Relaxed surfaces of Na3LaO6 (P1)

Miller indices refer to the conventional cell with roughly a = 7.9 Å, b = 8.0 Å, c = 8.0 Å, alpha = 90.3°, beta = 90.8°, gamma = 92.0°. A slab's termination, or an adsorbate's site, needn't be the most stable one. Unless it was free, the lattice is the bulk crystal's, which may come from another functional.

A (001) slab (8 La, 24 Na and 48 O atoms), relaxed in r2SCAN with the first 34 atoms held:
80
Lattice="7.9447 0 0 -0.2719 7.949 0 0 0 30.7298" pbc="T T F"
O 5.685 2.139 12.395
O 2.239 7.26 12.375
O 6.354 5.811 12.511
Na 4.575 4.174 12.786
O -0.137 5.699 12.823
O 2.237 3.516 12.922
Na 7.714 3.339 13.063
O 0.136 0.838 14.051
La 2.665 1.303 14.072
Na 1.807 5.899 14.236
O 1.791 3.582 14.35
O 4.392 7.515 14.374
O 4.088 6.063 14.543
Na 5.98 1.536 14.629
O 6.323 3.853 14.918
La 6.508 6.287 14.891
O 0.617 7.854 14.929
O 4.165 2.143 15.801
Na 0.35 3.704 16.116
Na 3.589 4.299 16.07
O 5.93 4.288 16.287
O 3.128 1.384 16.54
O 1.72 5.687 16.571
Na 3.645 7.18 16.714
O 6.149 0.041 16.769
O 0.282 5.866 16.916
Na 0.582 0.236 17.149
O 0.18 2.395 17.926
La 5.611 2.179 17.954
Na 6.257 5.488 18.205
O 6.05 7.8 18.238
O 3.665 3.965 18.433
O 3.968 5.427 18.475
Na 2.378 2.014 18.703
Na 3.579 3.855 8.108
Na 0.194 3.741 8.2
O 2.049 1.973 8.32
O 5.863 3.652 8.35
O 1.848 5.447 8.572
O 3.31 1.531 8.703
Na 0.411 0.244 8.803
O 5.74 7.941 8.798
O 0.51 5.947 8.919
Na 3.482 7.21 8.949
Na 6.188 5.536 9.62
La 5.626 2.202 9.921
O 5.994 7.727 10.22
O 0.169 2.095 10.326
O 3.665 3.955 10.492
O 4.036 5.378 10.581
O 7.802 3.456 10.682
Na 2.403 2.032 10.791
La 1.64 5.291 10.979
O 1.836 7.71 11.023
Na 7.582 7.937 11.916
Na 4.526 7.207 12.039
O 4.371 1.558 12.128
O 7.546 3.529 18.702
La 1.566 5.234 18.946
O 1.607 7.691 19.071
Na 4.433 7.244 19.911
O 4.343 1.549 20.04
Na 7.713 0.138 20.061
O 2.146 7.162 20.35
O 5.755 1.861 20.426
O 6.159 5.767 20.429
O 1.711 3.031 20.72
O 7.631 5.836 20.682
Na 4.577 3.881 20.815
Na 7.435 3.532 21.032
O 2.558 3.519 21.853
La 2.614 1.042 21.996
O 0.203 0.575 22.311
O 3.978 7.121 22.286
Na 2.019 5.718 22.423
La 6.329 6.275 22.761
O 6.213 4.188 22.896
Na 6.192 1.917 22.989
O 0.659 7.525 23.149
O 4.626 0.21 23.282

A (001) slab (8 La, 24 Na and 48 O atoms), relaxed in r2SCAN with the first 34 atoms held:
80
Lattice="7.9447 0 0 -0.2719 7.949 0 0 0 30.6895" pbc="T T F"
O 5.93 4.288 12.117
O 3.128 1.384 12.371
O 1.72 5.687 12.402
Na 3.645 7.18 12.545
O 6.149 0.041 12.599
O 0.282 5.866 12.746
Na 0.582 0.236 12.979
La 5.611 2.179 13.784
O 0.18 2.395 13.756
Na 6.257 5.488 14.035
O 6.05 7.8 14.068
O 3.665 3.965 14.264
O 3.968 5.427 14.305
Na 2.378 2.014 14.533
O 7.583 3.515 14.579
La 1.577 5.271 14.772
O 1.606 7.708 14.889
O 4.27 1.503 15.801
Na 4.414 7.205 15.842
Na 7.463 7.849 15.836
O 5.579 2.09 16.206
O 2.134 7.211 16.185
O 6.249 5.761 16.322
Na 4.47 4.124 16.597
O 7.702 5.65 16.634
O 2.132 3.467 16.732
Na 7.609 3.289 16.873
O 0.03 0.788 17.862
La 2.56 1.254 17.883
Na 1.702 5.85 18.047
O 1.686 3.532 18.161
O 4.287 7.465 18.185
Na 5.874 1.487 18.44
O 3.982 6.013 18.354
Na 0.052 7.654 7.752
Na 4.515 7.693 7.832
O 6.196 1.747 8.044
O 2.265 7.81 8.135
O 6.214 6.07 8.277
O 4.915 2.013 8.511
O 7.557 5.567 8.575
Na -0.042 3.322 8.692
O 2.306 3.557 8.803
Na 4.642 4.291 8.802
Na 1.909 5.91 9.45
La 2.682 1.262 9.773
O 0.085 0.691 9.912
O 1.81 3.644 10.172
O 4.425 7.508 10.222
O 4.093 6.094 10.393
Na 6.013 1.56 10.485
La 6.563 6.335 10.679
O 0.655 7.746 10.722
O 6.334 3.869 10.76
O 4.159 2.141 11.677
Na 0.39 3.718 11.915
Na 3.548 4.319 11.868
O 6.2 3.787 18.749
La 6.426 6.25 18.714
O 0.518 7.768 18.689
Na 3.505 4.197 19.748
O 3.935 1.966 19.819
Na 0.293 3.322 19.903
O 5.86 4.241 20.127
O 2.604 1.49 20.305
O 1.804 5.712 20.311
O 6.499 0.405 20.507
O 0.333 5.524 20.504
Na 3.456 7.422 20.492
Na 0.493 7.822 20.971
O 5.379 7.862 21.639
La 5.559 2.379 21.809
O 0.036 2.802 22.142
O 3.958 4.26 22.116
Na 5.95 5.663 22.204
La 1.584 5.083 22.613
Na 2.013 1.471 22.904
O 7.252 3.83 22.945
O 1.556 7.148 22.889
O 3.576 3.222 23.11

A (010) slab (8 La, 24 Na and 48 O atoms), relaxed in r2SCAN with the first 36 atoms held:
80
Lattice="7.9447 0 0 0.1053 7.9808 0 0 0 30.6241" pbc="T T F"
O 4.603 5.678 12.004
O 1.817 0.995 12.226
O 6.261 1.817 12.314
O 0.828 5.125 12.347
Na 7.674 0.049 12.373
O 6.087 3.287 12.494
Na 0.521 2.908 12.691
O 8.019 6.009 13.274
La 2.604 5.991 13.739
O 3.067 3.523 13.835
O 4.209 0.094 13.976
Na 5.918 5.436 13.976
Na 2.317 1.365 14.479
La 5.549 2.115 14.64
O 4.103 4.268 14.591
O 5.623 7.674 14.565
O 0.119 2.144 14.855
Na 7.653 7.013 15.769
O 2.176 7.155 15.945
O 7.522 1.328 15.98
O 1.729 5.727 16.02
Na 0.289 3.962 16.153
O 6.262 5.161 16.294
O 3.604 1.646 16.428
Na 4.514 7.295 16.602
O 5.869 3.795 16.738
Na 3.528 4.012 16.748
La 1.516 1.146 17.737
O 3.906 1.614 17.89
Na 6.196 1.885 17.95
O 1.659 3.519 18.139
O 7.746 7.268 18.128
O 6.293 7.58 18.238
O 0.221 3.176 18.32
Na 1.746 5.856 18.337
O 4.026 5.55 18.502
Na 0.216 7.005 7.787
Na 0.302 3.579 7.914
O 0.354 1.29 8.036
O 2.106 5.43 8.005
O 6.613 5.31 8.333
O 2.504 6.71 8.375
O 4.029 1.343 8.63
Na 3.786 3.721 8.633
O 6.059 4.003 8.645
Na 4.805 6.978 8.671
Na 6.393 1.712 9.33
La 1.761 1.029 9.645
O 4.173 1.739 10.028
O 1.743 3.526 10.005
O 7.987 7.149 10.2
O 6.563 7.51 10.268
O 0.414 3.093 10.36
Na 2.005 5.773 10.426
O 4.277 5.411 10.583
La 6.719 5.105 10.759
Na 4.63 0.105 11.704
Na 3.867 3.308 11.679
O 2.421 7.671 11.787
La 6.44 5.196 18.708
Na 4.334 0.075 19.615
Na 3.501 3.29 19.672
O 2.171 7.795 19.786
O 4.354 5.733 19.943
O 5.82 1.789 20.122
O 1.766 1.229 20.168
O 5.75 3.268 20.31
O 0.652 5.221 20.38
Na 7.643 0.159 20.504
Na 0.124 3.006 20.68
O 0.108 6.08 21.475
La 2.606 6.064 21.688
O 3.052 3.639 21.984
O 4.53 7.637 21.972
Na 5.892 5.714 22.207
La 5.278 2.02 22.417
Na 1.697 1.697 22.649
O 7.362 1.829 22.578
O 4.091 4.359 22.779
O 3.392 0.082 22.96

A (100) slab (8 La, 24 Na and 48 O atoms), relaxed in r2SCAN with the first 35 atoms held:
80
Lattice="7.9815 0 0 0.0457 7.9535 0 0 0 30.5245" pbc="T T F"
O 2.218 4.648 11.944
O 6.903 0.491 11.963
Na 2.09 2.333 12.038
O 4.427 2.529 11.975
O 0.785 4.737 12.369
O 0.214 0.999 12.491
Na 6.573 6.21 12.535
La 1.943 6.957 12.736
O 4.405 6.878 13.235
Na 3.91 3.983 13.788
O 6.274 4.306 13.885
Na 4.536 1.102 13.951
O 6.303 2.855 14.237
O 2.366 2.246 14.326
O 3.646 6.159 14.286
O 7.818 6.779 14.426
O 2.184 0.807 14.678
Na 0.614 4.161 14.725
Na 7.822 1.084 14.765
O 0.221 6.235 15.759
La 5.78 6.16 15.761
O 4.096 4.074 16.13
Na 2.454 6.834 16.064
O 4.556 0.369 16.21
O 6.023 0.556 16.396
Na 6.002 2.874 16.524
O 2.725 4.53 16.49
O 0.306 2.587 16.555
La 2.68 2.103 16.757
Na 7.772 0.545 17.834
O 6.541 4.888 17.789
Na 0.854 5.102 17.838
O 0.599 2.747 18.009
O 1.854 7.608 18.131
O 5.718 6.031 18.281
O 3.884 0.029 7.537
O 4.562 3.738 7.726
Na 2.137 6.461 7.931
La 5.742 6.065 8.123
O 7.829 6.338 8.155
Na 6.337 2.352 8.292
O 4.907 0.473 8.532
O 3.504 4.472 8.485
O 0.58 1.958 8.683
La 3.004 2.041 8.77
Na 0.08 0.079 9.869
O 0.838 2.767 9.92
Na 0.694 5.05 9.945
O 2.134 7.014 10.322
O 6.322 4.885 10.381
O 5.738 6.241 10.446
O 4.766 2.428 10.527
Na 4.033 4.726 10.721
O 2.581 0.4 10.752
Na 4.802 0.19 11
La 6.83 2.929 11.869
O 4.637 2.589 18.537
Na 3.856 4.819 18.572
Na 4.884 0.194 18.657
O 2.612 0.649 18.834
La 6.697 3.258 19.795
O 6.712 0.782 20.043
Na 1.981 2.62 20.026
O 4.307 2.875 19.955
O 2.052 4.898 20.045
O 0.581 4.953 20.198
O 0.07 1.256 20.372
O 4.265 6.828 20.58
La 1.777 7.232 20.773
Na 6.454 6.592 21.192
Na 4.69 1.255 21.695
Na 3.786 4.536 21.761
O 6.077 4.338 21.898
O 2.382 1.567 22.048
O 4.001 6.948 21.987
O 6.527 2.981 22.204
O 0.377 6.98 22.406
O 2.066 2.859 22.452
Na 0.273 4.695 22.622
Na 0.163 1.293 22.755

A (100) slab (8 La, 24 Na and 48 O atoms), relaxed in r2SCAN with the first 35 atoms held:
80
Lattice="7.9815 0 0 0.0457 7.9535 0 0 0 30.5245" pbc="T T F"
O 2.218 4.648 11.944
O 6.903 0.491 11.963
Na 2.09 2.333 12.038
O 4.427 2.529 11.975
O 0.785 4.737 12.369
O 0.214 0.999 12.491
Na 6.573 6.21 12.535
La 1.943 6.957 12.736
O 4.405 6.878 13.235
Na 3.91 3.983 13.788
O 6.274 4.306 13.885
Na 4.536 1.102 13.951
O 6.303 2.855 14.237
O 2.366 2.246 14.326
O 3.646 6.159 14.286
O 7.818 6.779 14.426
O 2.184 0.807 14.678
Na 0.614 4.161 14.725
Na 7.822 1.084 14.765
O 0.221 6.235 15.759
La 5.78 6.16 15.761
O 4.096 4.074 16.13
Na 2.454 6.834 16.064
O 4.556 0.369 16.21
O 6.023 0.556 16.396
Na 6.002 2.874 16.524
O 2.725 4.53 16.49
O 0.306 2.587 16.555
La 2.68 2.103 16.757
Na 7.772 0.545 17.834
O 6.541 4.888 17.789
Na 0.854 5.102 17.838
O 0.599 2.747 18.009
O 1.854 7.608 18.131
O 5.718 6.031 18.281
O 3.883 0.026 7.538
O 4.558 3.735 7.727
Na 2.133 6.461 7.93
La 5.737 6.062 8.122
O 7.824 6.333 8.151
Na 6.335 2.354 8.294
O 4.907 0.471 8.532
O 3.5 4.469 8.487
O 0.577 1.956 8.686
La 3.002 2.037 8.773
Na 0.065 0.074 9.865
O 0.837 2.767 9.922
Na 0.694 5.049 9.944
O 2.121 7.022 10.319
O 6.322 4.884 10.381
O 5.737 6.24 10.446
O 4.767 2.425 10.527
Na 4.034 4.72 10.722
O 2.586 0.398 10.756
Na 4.805 0.189 11.002
La 6.83 2.928 11.869
O 4.626 2.607 18.54
Na 3.845 4.843 18.598
Na 4.881 0.191 18.666
O 2.623 0.657 18.821
La 6.688 3.259 19.805
O 6.698 0.787 20.04
Na 1.973 2.612 20.027
O 4.295 2.867 19.959
O 2.022 4.898 20.044
O 0.557 4.97 20.189
O 0.06 1.262 20.368
O 4.271 6.743 20.553
La 1.787 7.243 20.764
Na 6.457 6.594 21.193
Na 4.693 1.272 21.731
Na 3.784 4.556 21.772
O 6.072 4.333 21.906
O 3.998 6.956 21.954
O 2.397 1.607 22.078
O 6.513 2.974 22.215
O 2.035 2.905 22.427
O 0.392 6.979 22.402
Na 0.276 4.697 22.621
Na 0.163 1.299 22.743

A (11-1) slab (12 La, 36 Na and 72 O atoms), relaxed in r2SCAN with the first 45 atoms held:
120
Lattice="11.187 0 0 -5.394 9.8559 0 0 0 29.2758" pbc="T T F"
O 4.549 0.909 12.206
O 4.347 2.383 12.314
O 7.833 1.097 12.403
Na 0.495 3.551 12.42
O 0.695 8.237 12.391
Na 3.065 8.304 12.835
Na 6.443 3.29 12.916
O 2.717 5.94 12.923
Na -2.171 8.848 12.922
O 8.675 3.968 12.989
O 1.631 0.623 13.097
Na 6.115 7.011 13.262
O 1.558 5.24 13.538
O 0.932 1.712 13.833
O -1.308 3.878 13.864
Na -0.051 6.703 14.009
O 4.881 9.006 14.072
Na 9.371 1.611 14.215
Na 3.169 2.161 14.206
O 5.429 5.02 14.187
O -2.303 6.888 14.16
La 6.038 0.234 14.258
O 2.033 8.173 14.938
O 3.682 0.059 15.004
O 7.144 2.378 14.968
O -3.473 7.278 14.997
O 4.968 8.038 15.205
La 8.173 4.835 15.294
La 3.344 5.925 15.258
Na 0.585 3.49 15.37
La -4.363 9.701 15.402
O 5.624 5.157 15.65
O 0.736 8.094 15.658
O 4.445 0.954 15.918
O 7.379 1.313 15.988
O 2.919 3.607 15.954
Na -1.536 7.965 16.268
O 10.415 1.16 16.367
Na 5.403 3.068 16.45
Na 3.386 9.283 16.44
O -1.07 4.26 16.777
O -1.273 5.734 16.885
O 0.469 1.732 16.962
O 2.213 4.448 16.974
Na 6.062 6.902 16.991
Na 7.698 4.855 7.652
Na 5.742 0.104 7.871
O 5.459 5.215 8.093
O -3.265 7.115 8.097
Na -3.184 9.296 8.066
Na 3.325 5.495 8.209
O 7.756 2.576 8.373
O 3.723 1.116 8.495
O 1.964 7.218 8.563
Na 5.41 3.136 8.941
O 7.181 1.435 9.061
Na 0.521 3.439 9.101
O 1.045 8.172 9.138
Na -1.454 7.524 9.438
Na 3.228 9.16 9.36
O -1.274 9.843 9.4
O -0.58 1.515 9.457
O 2.751 3.566 9.481
O -0.46 5.392 9.46
La 6.275 6.705 9.524
O 7.671 4.858 10.333
O -4.059 9.063 10.312
O 3.81 7.076 10.421
La 8.737 2.634 10.612
La 2.694 1.437 10.718
O -0.638 4.732 10.744
Na 6.142 0.093 10.799
O 0.01 1.844 10.762
O 2.25 3.982 10.815
La 1.34 6.369 10.829
O 6.512 4.142 10.859
O -3.414 8.078 11.169
O 8.564 0.248 11.428
O 4.777 7.198 11.523
Na 4.255 4.775 11.675
O -0.518 7.607 11.808
Na 5.529 9.653 11.833
Na -2.211 5.97 11.907
O -2.831 9.371 17.409
Na 2.859 1.828 17.46
Na 8.837 2.341 17.481
Na 0.788 6.507 17.456
O 2.905 7.341 17.519
O 7.29 3.986 17.59
Na 5.918 0.356 17.759
O -4.036 8.664 17.877
O 6.488 5.008 18.276
O 4.17 7.288 18.26
O 4.651 2.614 18.588
Na 5.345 9.748 18.665
O 8.194 0.427 18.775
Na -2.64 5.781 18.771
La 0.433 3.489 18.914
Na 4.157 5.015 18.868
O -0.081 8.26 18.911
O 4.824 1.47 19.506
O 9.335 2.919 19.743
O 1.128 5.773 19.676
O 2.005 1.712 19.768
La 6.717 3.027 19.842
La 2.404 8.051 19.819
La -2.349 9.188 19.768
O 0.62 1.402 20.131
O -1.494 4.288 20.115
O 2.133 4.789 20.055
O 7.723 0.597 20.16
O -0.022 8.414 20.371
O -2.865 7.278 20.52
Na 3.544 3.134 20.846
O 4.591 8.738 20.809
Na -0.852 6.301 20.937
Na 9.808 1.133 21.101
O 5.534 4.239 21.063
Na 6.296 6.403 21.169
O 4.251 7.497 21.317
